Relaxed structures: P-3m1 ZrS2(0001) on P-3m1 SnSe2(0001)

1 cell of ZrS2(0001) on 1 of SnSe2(0001), with [1-210] along [11-20]; the film is strained by +4.3% and +4.3% in the plane and −2.4% along its normal. The learned potential PET-MAD placed the film on the substrate, for up to three pairs of terminations. DFT then relaxed up to 6 Å on each side of the interface, with the rest of the substrate held and the rest of the film rigid, and the same atoms of each slab alone.

The strained slab of P-3m1 ZrS2(0001) alone (8 S and 4 Zr atoms), relaxed in r2SCAN+rVV10:
12
Lattice="3.8345 0 0 -1.9172 3.3208 0 0 0 33.6" pbc="T T F"
S 1.887 1.129 6.893
Zr 3.803 0.02 8.26
S -0.03 2.238 9.626
S 1.888 1.139 12.565
Zr 3.805 0.033 13.936
S -0.029 2.246 15.308
S 1.888 1.139 18.282
Zr 3.805 0.033 19.653
S -0.029 2.246 21.025
S 1.893 1.132 23.974
Zr 3.816 0.02 25.342
S -0.022 2.244 26.707
